Relaxed structures from a DFT study of these cases:
- a Ga vacancy with added 3 H near the interface of amorphous Al2O3 on amorphous InGaZnO4
- a Ga vacancy near the interface of amorphous Al2O3 on amorphous InGaZnO4

They can include metastable forms and reference structures, such as a clean host or a free molecule. Learned potentials proposed many of the starting structures, and made any amorphous part.

A periodic cell (Al52Ga19In20O158Zn20, charge +3), relaxed in HSE06:
269
Lattice="11 0 0 0 11 0 0 0 25.6374" pbc="T T T"
O 7.572 9.467 0.224
O 0.253 9.911 0.237
Ga 8.304 3.739 0.275
In 2.599 3.954 0.491
Zn 6.908 0.232 0.614
Zn 3.533 0.536 0.647
O 5.682 7.197 0.609
Ga 5.701 5.319 1.028
O 9.007 5.305 1.042
In 3.58 7.515 1.049
In 9.405 9.068 1.027
O 5.853 3.231 1.149
In 10.966 6.13 1.112
O 1.397 7.71 1.115
O 3.853 5.388 1.324
O 3.088 2.197 1.633
O 9.093 2.655 1.574
Zn 10.996 2.895 1.593
O 3.342 9.826 1.605
O 0.427 0.967 1.729
Zn 1.466 9.64 1.802
O 0.939 4.471 2.174
O 5.841 0.271 2.329
Ga 5.799 2.098 2.518
O 9.669 7.527 2.499
O 8.831 10.553 2.49
O 6.412 5.586 2.816
Zn 8.47 5.795 2.869
Ga 10.396 0.293 3.061
O 4.325 7.714 3.057
Ga 2.86 1.993 3.418
Zn 8.855 2.848 3.462
O 0.429 9.725 3.481
In 4.298 9.889 3.46
O 1.076 6.714 3.724
O 7.155 2.079 3.779
O 4.612 2.676 3.853
Zn 4.984 4.688 3.857
Ga 1.362 4.873 3.943
Ga 10.757 7.979 3.92
In 7.398 10.904 4.074
O 2.96 0.366 4.225
O 9.379 4.526 4.192
Zn 2.896 7.125 4.206
In 6.062 7.335 4.227
O 1.7 3.012 4.371
O 6.038 9.395 4.449
O 10.139 1.44 4.484
O 3.243 5.197 4.565
O 7.945 6.907 4.948
Zn 1.618 10.143 5.006
O 2.997 8.816 5.12
Ga 5.783 2.423 5.394
O 6.21 4.232 5.434
O 8.712 10.067 5.526
Zn 0.151 2.939 5.619
O 10.673 8.161 5.726
O 6.664 0.929 5.898
O 0.877 4.889 5.875
In 8.336 5.014 5.86
O 5.18 6.84 6.119
In 2.811 4.004 6.296
In 9.829 0.497 6.451
In 8.684 8.207 6.511
O 4.222 2.358 6.576
Zn 0.344 6.56 6.644
O 0.898 10.723 6.741
In 3.92 8.262 6.869
Zn 2.786 0.894 7.015
O 9.82 2.555 7.046
Zn 5.75 5.269 7.133
O 1.577 2.521 7.164
O 9.445 6.3 7.266
O 4.313 10.346 7.307
In 6.465 10.774 7.532
O 1.776 7.664 7.599
O 7.504 4.409 7.687
O 7.109 8.805 7.814
Ga 0.874 9.277 7.915
O 4.073 4.552 7.977
O 8.491 0.393 8.128
In 8.127 2.528 8.424
Ga 4.468 2.562 8.483
O 6.143 1.763 8.624
In 0.28 2.973 8.747
O 10.228 9.061 8.723
Zn 8.689 5.517 8.897
O 4.246 8.207 8.948
O 3.362 1.087 9.035
Ga 3.959 10.145 9.17
O 2.07 9.707 9.359
O 6.097 5.864 9.521
In 6.31 8.008 9.533
O 0.022 1.098 9.578
O 9.466 3.792 9.587
Zn 2.281 7.558 9.563
Ga 4.425 5.178 9.738
In 9.437 10.884 9.942
O 1.688 3.866 9.995
Zn 1.727 0.483 10.074
O 8.473 7.04 10.133
O 5.616 10.28 10.091
O 4.507 3.369 10.243
Ga 10.089 7.927 10.262
O 0.581 6.894 10.421
Zn 6.213 1.214 10.525
O 8.147 1.487 10.565
O 3.333 6.308 10.716
Ga 2.931 2.975 11.136
Zn 7.214 6.064 11.404
O 9.868 9.426 11.379
In 9.073 2.974 11.618
In 1.133 5.212 11.557
O 5.994 7.598 11.582
O 2.262 1.37 11.686
Ga 4.215 7.459 11.924
O 3.525 9.264 11.852
O 5.296 1.266 12.209
Zn 5.045 10.375 12.157
O 10.871 3.518 12.29
O 7.984 4.637 12.322
O 2.82 4.2 12.473
O 10.256 0.795 12.813
Ga 1.015 1.379 13.008
Ga 10.561 9.887 13.08
O 0.686 8.345 13.335
Ga 2.434 9.06 13.345
O 0.506 5.595 13.513
O 3.375 7.276 13.511
Ga 5.958 2.081 13.664
O 7.817 2.262 13.692
O 1.428 10.695 13.843
O 5.798 3.889 13.918
Zn 3.931 4.455 13.921
Al 7.685 4.185 14.016
Al 10.994 4.01 14.073
O 6.131 7.961 14.113
O 5.993 10.224 14.062
O 6.861 9.082 14.168
O 1.024 2.58 14.312
Al 0.582 6.995 14.484
O 9.476 9.969 14.553
In 9.221 1.083 14.808
O 9.361 3.934 14.818
O 7.354 5.652 15.046
O 3.088 9.224 15.101
O 5.281 1.502 15.341
O 10.103 7.207 15.383
Al 3.544 7.478 15.375
O 5.595 7.66 15.41
O 4.08 5.704 15.476
O 1.872 6.748 15.628
Al 1.899 10.398 15.691
O 3.071 3.454 15.751
Al 6.065 10.978 15.761
Al 9.805 8.921 15.915
O 0.617 4.274 16.035
Al 5.78 5.695 15.959
Al 8.611 6.472 16.039
Al 1.325 2.511 16.075
Al 2.322 5.076 16.142
O 7.731 0.322 16.191
O 2.194 1.002 16.257
O 10.466 1.912 16.34
Al 4.557 2.768 16.447
O 8.24 8.217 16.444
O 0.412 9.603 16.365
Al 9.762 3.591 16.655
O 5.738 4.082 16.805
O 5.501 9.742 16.852
Al 6.603 8.293 17.057
O 8.058 2.783 17.218
O 8.869 5.143 17.188
O 3.841 7.657 17.294
O 6.589 6.446 17.422
O 2.665 10.15 17.631
Al 7.275 4.274 17.669
Al 7.868 1.136 17.781
O 4.233 1.916 17.917
O 2.445 5.216 17.878
Al 4.12 9.288 17.869
O 1.486 2.588 18.015
Al 2.57 1.031 18.141
Al 0.905 9.562 18.108
Al 2.688 6.866 18.408
O 10.278 3.506 18.482
O 6.442 0.546 18.632
O 1.335 7.935 18.581
O 9.312 0.802 18.725
Al 10.855 1.8 18.709
Al 1.106 4.299 18.697
O 10.182 9.095 18.662
O 0.854 0.223 18.808
O 6.782 8.526 18.794
O 0.077 5.739 18.909
Al 7.191 6.782 19.201
Al 9.429 5.045 19.262
Al 10.661 7.435 19.329
O 7.453 4.728 19.352
O 8.92 6.816 19.371
Al 5.067 1.501 19.481
O 4.521 9.325 19.626
Al 9.442 10.314 19.691
Al 6.346 9.98 19.843
O 3.3 0.852 19.865
O 3.454 6.721 19.977
O 0.448 1.93 20.445
O 5.953 2.795 20.441
O 1.871 4.236 20.359
O 5.933 6.38 20.375
O 7.956 10.249 20.542
Al 0.959 0.2 20.725
Al 6.12 4.611 20.815
Al 4.836 7.757 20.772
O 2.021 9.746 20.831
O 5.525 0.352 20.876
O 9.772 4.678 20.965
O 0.087 7.456 21.042
Al 3.715 10.437 20.958
Al 2.939 5.466 21.097
O 10.415 10.415 21.101
Al 1.299 2.992 21.501
O 6.189 8.798 21.453
O 4.365 4.561 21.649
Al 6.585 1.656 21.809
Al 0.055 5.764 21.848
Al 1.638 8.173 21.788
O 3.598 8.29 21.999
O 8.244 2.343 22.237
O 1.825 6.291 22.176
Al 7.579 9.628 22.154
O 7.17 4.85 22.303
Al 8.849 4.191 22.403
O 0.989 0.492 22.523
O 2.69 2.45 22.506
O 0.461 3.993 22.644
O 3.843 10.931 22.751
Al 4.137 3.357 22.922
Al 10.593 10.255 22.879
O 6.973 0.115 23.005
O 9.051 9.079 22.985
O 5.594 2.381 23.119
O 9.768 5.923 23.1
Al 2.455 0.851 23.307
O 0.759 8.88 23.275
O 5.028 6.48 23.552
Al 4.141 7.943 23.625
Al 6.569 5.778 23.695
Al 9.277 7.461 23.75
Al 5.331 10.854 23.718
Al 8.691 1.716 23.849
O 9.984 0.529 24.177
O 9.316 3.526 24.184
O 7.576 7.177 24.175
O 5.36 9.151 24.234
Al 0.102 3.921 24.327
O 4.067 3.486 24.683
O 2.829 8.066 24.761
O 2.127 0.511 24.958
Al 5.713 2.648 25.005
Al 1.041 8.405 25.001
O 6.694 4.627 25.083
O 5.186 0.818 25.218
O 7.495 1.96 25.159
O 1.018 5.116 25.213
O 10.275 7.66 25.21
Al 6.552 8.233 25.171
O 0.579 2.559 25.325
Al 0.427 0.739 25.49

A periodic cell (Al52Ga19In20O158Zn20, charge +2, net moment 1 μB), relaxed in HSE06:
269
Lattice="11 0 0 0 11 0 0 0 25.6374" pbc="T T T"
O 7.545 9.451 0.223
O 0.233 9.899 0.232
Ga 8.286 3.72 0.286
In 2.566 3.922 0.506
O 5.673 7.185 0.638
Zn 6.9 0.215 0.658
Zn 3.524 0.538 0.665
Ga 5.673 5.297 1.037
In 9.38 9.059 1.015
O 8.982 5.285 1.055
In 10.943 6.113 1.115
In 3.558 7.485 1.053
O 1.379 7.7 1.119
O 5.83 3.211 1.169
O 3.824 5.369 1.306
O 9.062 2.638 1.597
Zn 10.966 2.874 1.606
O 0.389 0.947 1.729
O 3.071 2.171 1.687
O 3.293 9.887 1.695
Zn 1.428 9.631 1.799
O 0.915 4.447 2.172
O 5.826 0.275 2.371
O 9.642 7.512 2.476
O 8.777 10.556 2.459
Ga 5.786 2.1 2.555
O 6.376 5.556 2.824
Zn 8.441 5.776 2.886
O 4.286 7.705 3.044
Ga 10.341 0.279 3.056
Ga 2.859 1.985 3.473
Zn 8.858 2.837 3.49
O 0.377 9.705 3.463
In 4.223 9.871 3.54
O 1.048 6.674 3.71
O 7.142 2.089 3.826
O 4.609 2.655 3.906
Zn 4.98 4.673 3.922
Ga 10.728 7.938 3.896
Ga 1.311 4.836 3.959
In 7.355 10.887 4.087
O 9.38 4.526 4.195
Zn 2.881 7.067 4.196
In 6.04 7.323 4.199
O 1.644 2.984 4.362
O 2.924 0.415 4.458
O 10.104 1.426 4.479
O 5.991 9.378 4.455
O 3.202 5.146 4.55
O 7.928 6.874 4.911
Zn 1.484 10.047 5.043
O 2.925 8.791 5.076
Ga 5.851 2.433 5.441
O 8.727 10.031 5.444
O 6.223 4.255 5.473
Zn 0.186 2.86 5.665
O 10.661 8.115 5.694
O 6.672 0.891 5.943
O 0.862 4.859 5.912
In 8.347 4.995 5.88
O 5.08 6.821 6.027
In 2.806 4.02 6.339
In 9.774 0.465 6.444
In 8.67 8.184 6.463
Zn 2.962 0.885 6.584
O 4.295 2.394 6.608
Zn 0.332 6.546 6.67
O 0.769 10.672 6.728
In 3.879 8.258 6.836
O 9.865 2.514 7.083
O 1.654 2.426 7.154
Zn 5.761 5.343 7.18
O 4.201 10.385 7.193
O 9.432 6.299 7.277
O 1.754 7.671 7.604
In 6.473 10.77 7.626
O 7.568 4.343 7.694
O 7.101 8.758 7.71
Ga 0.856 9.286 7.944
O 4.01 4.582 7.954
O 8.528 0.356 8.158
In 8.159 2.498 8.498
Ga 4.514 2.57 8.521
O 6.183 1.786 8.676
In 0.314 2.952 8.736
O 10.229 9.033 8.768
Zn 8.683 5.489 8.918
O 4.211 8.26 8.906
O 6.024 5.993 9.124
Ga 3.95 10.19 9.06
O 3.504 1.101 9.239
O 2.062 9.749 9.345
In 6.317 8.04 9.485
O 9.511 3.773 9.636
Zn 2.305 7.588 9.584
O 0.024 1.144 9.701
Ga 4.435 5.284 9.669
O 5.754 10.257 9.706
Zn 1.759 0.561 9.985
O 1.715 3.811 10.023
In 9.475 10.85 9.986
O 4.562 3.503 10.212
O 8.528 7.002 10.188
Ga 10.147 7.9 10.3
O 0.631 6.852 10.439
Zn 6.259 0.996 10.581
O 8.164 1.44 10.582
O 3.404 6.382 10.732
Ga 3.049 2.994 11.126
O 9.995 9.408 11.402
O 6.058 7.487 11.527
In 1.146 5.164 11.591
O 2.354 1.346 11.738
In 9.111 2.897 11.672
Zn 7.459 6.202 11.655
Ga 4.305 7.551 11.94
O 3.472 9.327 11.882
O 5.158 1.485 12.112
Zn 3.942 0.098 12.2
O 10.96 3.391 12.329
O 8.113 4.633 12.375
O 7.213 10.054 12.355
O 2.826 4.173 12.492
O 10.226 0.805 12.802
Ga 0.943 1.468 12.949
Ga 10.614 9.905 13.12
O 0.661 8.298 13.399
Ga 2.409 8.939 13.4
O 0.421 5.569 13.519
O 3.457 7.293 13.498
O 6.827 9.678 13.479
O 7.818 2.21 13.641
Ga 5.966 2 13.675
O 1.432 10.695 13.787
O 5.843 3.846 13.872
Zn 4.013 4.477 13.877
Al 7.695 4.136 14.038
Al 0.012 3.973 14.142
O 5.952 10.653 14.065
O 1.017 2.523 14.368
Al 0.543 6.948 14.551
O 9.49 10.003 14.565
O 9.365 3.78 14.837
In 9.235 1.119 14.851
O 7.409 5.617 15.036
O 3.082 9.217 15.118
O 5.28 1.586 15.405
O 4.057 5.641 15.439
Al 3.702 7.485 15.402
O 10.079 7.207 15.462
O 5.566 7.559 15.532
O 1.914 6.752 15.594
Al 1.89 10.392 15.681
O 3.038 3.433 15.803
Al 6.067 0.063 15.85
Al 5.785 5.795 15.899
Al 9.775 8.938 15.928
O 0.612 4.278 16.018
Al 1.36 2.512 16.117
Al 2.352 5.088 16.129
Al 8.541 6.515 16.122
O 7.75 0.378 16.235
O 2.195 0.98 16.277
O 10.484 1.898 16.443
O 8.18 8.293 16.406
O 0.401 9.612 16.364
Al 4.555 2.838 16.491
Al 9.763 3.587 16.693
O 5.72 4.154 16.798
O 5.433 9.798 16.841
Al 6.481 8.27 16.91
O 8.042 2.846 17.249
O 8.951 5.154 17.204
O 6.781 6.352 17.411
O 3.787 7.651 17.364
Al 7.267 4.387 17.642
O 2.645 10.149 17.671
Al 7.864 1.201 17.816
O 4.226 1.947 17.947
O 2.408 5.221 17.878
Al 4.099 9.28 17.882
O 1.499 2.584 18.041
Al 0.89 9.567 18.104
Al 2.574 1.026 18.151
Al 2.635 6.863 18.431
O 10.303 3.518 18.513
O 6.431 0.565 18.63
O 1.295 7.945 18.615
Al 10.855 1.798 18.688
Al 1.099 4.296 18.722
O 6.668 8.502 18.703
O 10.158 9.107 18.656
O 0.828 0.215 18.828
O 9.29 0.84 18.771
O 0.084 5.746 18.991
Al 7.183 6.818 19.174
Al 9.416 5.048 19.268
O 7.469 4.71 19.37
O 8.907 6.835 19.388
Al 10.639 7.45 19.352
Al 5.059 1.51 19.49
O 4.492 9.333 19.648
Al 9.434 10.329 19.684
Al 6.323 9.963 19.797
O 3.293 0.858 19.882
O 3.419 6.714 19.997
O 5.916 6.375 20.342
O 1.882 4.219 20.377
O 0.441 1.925 20.453
O 5.935 2.796 20.467
O 7.936 10.187 20.502
Al 0.937 0.2 20.735
Al 6.137 4.615 20.796
Al 4.811 7.75 20.752
O 5.527 0.344 20.876
O 2.009 9.752 20.863
O 9.749 4.679 20.98
Al 3.705 10.445 20.961
Al 2.929 5.457 21.119
O 0.056 7.476 21.073
O 10.386 10.421 21.114
O 6.173 8.769 21.445
Al 1.293 2.981 21.508
O 4.363 4.568 21.681
Al 6.567 1.65 21.814
Al 0.032 5.763 21.841
Al 1.624 8.168 21.795
O 3.582 8.261 22.011
Al 7.561 9.609 22.13
O 8.225 2.336 22.249
O 1.797 6.281 22.184
O 7.156 4.847 22.313
Al 8.834 4.182 22.41
O 0.97 0.485 22.544
O 2.682 2.437 22.52
O 0.445 3.976 22.65
O 3.838 10.922 22.762
Al 4.128 3.345 22.934
Al 10.575 10.245 22.885
O 6.97 0.099 23
O 9.028 9.066 22.986
O 5.58 2.356 23.141
O 9.759 5.907 23.118
Al 2.444 0.837 23.316
O 0.747 8.876 23.288
O 5.011 6.471 23.614
Al 4.127 7.937 23.633
Al 6.551 5.759 23.708
Al 9.259 7.448 23.749
Al 5.33 10.845 23.726
Al 8.667 1.7 23.857
O 9.965 0.519 24.191
O 9.299 3.51 24.199
O 7.563 7.155 24.189
O 5.348 9.14 24.238
Al 0.084 3.915 24.33
O 4.043 3.451 24.703
O 2.821 8.082 24.782
O 2.119 0.507 24.973
Al 5.697 2.624 25.024
Al 1.023 8.395 25.006
O 6.671 4.603 25.096
O 5.179 0.793 25.24
O 7.479 1.943 25.175
O 1 5.109 25.218
O 10.257 7.649 25.212
Al 6.529 8.209 25.175
O 0.572 2.555 25.337
Al 0.411 0.73 25.49

A periodic cell (Al52Ga19In20O158Zn20, charge +2, net moment 1 μB), relaxed in HSE06:
269
Lattice="11 0 0 0 11 0 0 0 25.6374" pbc="T T T"
O 7.565 9.458 0.223
O 0.246 9.907 0.247
Ga 8.293 3.731 0.282
In 2.588 3.94 0.484
Zn 6.905 0.221 0.632
Zn 3.531 0.529 0.649
O 5.69 7.192 0.631
Ga 5.689 5.308 1.035
O 8.998 5.297 1.05
In 3.575 7.506 1.045
In 9.394 9.063 1.032
In 10.956 6.126 1.116
O 1.388 7.704 1.116
O 5.851 3.218 1.158
O 3.84 5.383 1.301
O 3.08 2.19 1.633
O 9.07 2.649 1.59
Zn 10.975 2.886 1.596
O 3.332 9.822 1.605
O 0.408 0.963 1.732
Zn 1.458 9.631 1.811
O 0.918 4.46 2.172
O 5.833 0.27 2.338
Ga 5.795 2.094 2.536
O 9.648 7.521 2.503
O 8.808 10.552 2.487
O 6.395 5.563 2.83
Zn 8.456 5.782 2.879
O 4.304 7.702 3.049
Ga 10.375 0.285 3.063
Ga 2.853 1.985 3.419
Zn 8.844 2.834 3.481
O 0.406 9.714 3.479
In 4.276 9.874 3.466
O 1.056 6.701 3.714
O 7.141 2.071 3.813
O 4.604 2.662 3.866
Zn 4.986 4.672 3.906
Ga 1.332 4.859 3.942
Ga 10.74 7.966 3.924
In 7.383 10.89 4.097
O 2.934 0.352 4.217
O 9.353 4.52 4.202
Zn 2.884 7.1 4.202
In 6.044 7.322 4.221
O 1.676 2.991 4.364
O 6.024 9.377 4.431
O 10.117 1.429 4.487
O 3.214 5.17 4.54
O 7.919 6.89 4.967
Zn 1.592 10.132 5.009
O 2.964 8.801 5.102
Ga 5.779 2.397 5.425
O 6.183 4.218 5.487
O 8.725 10.044 5.507
Zn 0.137 2.91 5.63
O 10.656 8.133 5.727
O 6.644 0.886 5.929
O 0.85 4.87 5.867
In 8.319 5 5.882
O 5.104 6.816 6.066
In 2.789 3.969 6.269
In 9.804 0.477 6.466
In 8.668 8.196 6.522
O 4.202 2.317 6.557
Zn 0.326 6.539 6.655
O 0.865 10.7 6.739
In 3.887 8.249 6.858
Zn 2.778 0.874 6.998
O 9.821 2.52 7.061
O 1.558 2.491 7.154
Zn 5.735 5.306 7.186
O 9.432 6.297 7.292
O 4.253 10.339 7.272
O 1.752 7.655 7.603
In 6.426 10.774 7.61
O 7.552 4.358 7.7
O 7.085 8.789 7.803
O 3.984 4.485 7.95
Ga 0.846 9.265 7.924
O 8.478 0.364 8.153
In 8.146 2.504 8.457
Ga 4.441 2.57 8.467
O 6.129 1.793 8.62
O 10.199 9.033 8.727
In 0.293 2.961 8.762
Zn 8.698 5.481 8.922
O 4.2 8.224 8.945
O 3.345 1.091 9.033
O 5.955 5.917 9.141
Ga 3.917 10.146 9.137
O 2.032 9.71 9.366
In 6.274 7.954 9.501
O 0.006 1.087 9.589
O 9.493 3.769 9.625
Zn 2.264 7.561 9.576
Ga 4.375 5.188 9.676
O 1.696 3.861 10.009
O 5.619 10.306 9.957
In 9.427 10.866 9.974
Zn 1.715 0.49 10.089
O 4.522 3.398 10.234
O 8.474 7.004 10.181
Ga 10.097 7.916 10.278
O 0.575 6.869 10.427
Zn 6.193 1.272 10.521
O 8.138 1.481 10.569
O 3.314 6.291 10.705
Ga 2.959 2.984 11.144
O 9.939 9.42 11.391
O 5.979 7.376 11.528
In 1.129 5.199 11.59
O 2.282 1.376 11.685
In 9.125 2.898 11.671
Zn 7.428 6.158 11.653
O 3.568 9.227 11.845
Ga 4.215 7.402 11.936
Zn 5.041 10.402 12.051
O 5.252 1.295 12.18
O 10.919 3.501 12.318
O 8.084 4.604 12.373
O 2.819 4.191 12.493
O 7.025 9.629 12.455
O 10.271 0.82 12.787
Ga 1.034 1.394 13.007
Ga 10.629 9.905 13.105
O 0.717 8.334 13.357
Ga 2.478 9.025 13.37
O 0.477 5.603 13.544
O 3.406 7.268 13.523
Ga 5.946 2.028 13.68
O 7.811 2.202 13.675
O 7.07 9.669 13.721
O 1.443 10.69 13.825
O 5.824 3.854 13.87
Zn 3.97 4.451 13.913
Al 7.698 4.127 14.046
Al 0.015 4.002 14.116
O 5.978 10.389 14.18
O 1.003 2.541 14.353
Al 0.595 7.002 14.537
O 9.539 10.027 14.573
In 9.268 1.138 14.847
O 9.376 3.799 14.832
O 7.412 5.62 15.028
O 3.12 9.23 15.112
O 5.292 1.556 15.398
O 10.099 7.234 15.42
Al 3.7 7.488 15.405
O 4.054 5.646 15.454
O 5.572 7.559 15.528
O 1.916 6.779 15.641
Al 1.92 10.386 15.702
O 3.048 3.438 15.785
Al 6.085 0.068 15.921
Al 5.786 5.797 15.896
Al 9.792 8.948 15.932
O 0.622 4.283 16.024
Al 1.361 2.521 16.106
Al 2.349 5.1 16.137
Al 8.573 6.52 16.083
O 7.777 0.384 16.235
O 2.199 0.991 16.273
O 10.497 1.91 16.444
O 8.191 8.287 16.397
O 0.423 9.604 16.371
Al 4.565 2.834 16.477
Al 9.784 3.608 16.687
O 5.737 4.143 16.777
Al 6.489 8.253 16.918
O 5.444 9.787 16.877
O 8.062 2.863 17.239
O 8.965 5.176 17.19
O 6.769 6.347 17.416
O 3.799 7.65 17.371
Al 7.28 4.403 17.63
O 2.655 10.152 17.658
Al 7.89 1.221 17.812
O 4.237 1.949 17.933
O 2.424 5.217 17.885
Al 4.101 9.274 17.893
O 1.51 2.591 18.038
Al 2.582 1.035 18.145
Al 0.901 9.569 18.109
Al 2.644 6.862 18.433
O 10.313 3.529 18.51
O 6.445 0.579 18.602
O 1.311 7.953 18.628
Al 10.869 1.808 18.683
Al 1.11 4.301 18.724
O 6.691 8.498 18.708
O 10.167 9.111 18.652
O 0.842 0.221 18.823
O 9.306 0.85 18.771
O 0.097 5.754 18.989
Al 7.197 6.814 19.176
Al 9.43 5.055 19.27
O 7.485 4.716 19.362
O 8.92 6.839 19.394
Al 10.651 7.456 19.357
Al 5.074 1.514 19.478
O 4.503 9.332 19.65
Al 9.444 10.336 19.68
Al 6.335 9.958 19.792
O 3.31 0.86 19.87
O 3.433 6.715 19.997
O 5.929 6.376 20.344
O 0.452 1.932 20.446
O 1.89 4.223 20.378
O 5.953 2.798 20.455
O 7.945 10.198 20.495
Al 0.945 0.207 20.73
Al 6.148 4.616 20.792
Al 4.824 7.749 20.755
O 5.544 0.347 20.858
O 2.019 9.76 20.859
O 9.764 4.685 20.98
Al 3.716 10.449 20.954
Al 2.94 5.46 21.117
O 0.067 7.482 21.077
O 10.396 10.426 21.109
O 6.187 8.773 21.439
Al 1.301 2.985 21.509
O 4.376 4.568 21.668
Al 6.584 1.651 21.804
Al 0.045 5.769 21.845
Al 1.636 8.175 21.797
O 3.593 8.271 22.008
Al 7.574 9.612 22.123
O 8.241 2.337 22.243
O 1.81 6.287 22.184
O 7.169 4.849 22.308
Al 8.846 4.185 22.408
O 0.977 0.497 22.535
O 2.694 2.442 22.514
O 0.456 3.981 22.651
O 3.849 10.93 22.75
Al 4.144 3.348 22.921
Al 10.584 10.252 22.882
O 6.977 0.1 22.989
O 9.041 9.072 22.979
O 5.595 2.361 23.127
O 9.773 5.914 23.12
Al 2.453 0.842 23.307
O 0.756 8.888 23.288
O 5.024 6.474 23.595
Al 4.137 7.938 23.629
Al 6.565 5.768 23.701
Al 9.272 7.457 23.749
Al 5.339 10.848 23.715
Al 8.684 1.707 23.853
O 9.976 0.521 24.188
O 9.307 3.518 24.194
O 7.574 7.166 24.18
O 5.357 9.145 24.236
Al 0.091 3.92 24.329
O 4.066 3.47 24.685
O 2.824 8.068 24.765
O 2.123 0.507 24.96
Al 5.709 2.632 25.012
Al 1.034 8.405 25.008
O 6.689 4.616 25.091
O 5.186 0.802 25.222
O 7.49 1.947 25.165
O 1.01 5.112 25.218
O 10.265 7.66 25.215
Al 6.546 8.22 25.172
O 0.57 2.557 25.33
Al 0.421 0.734 25.492
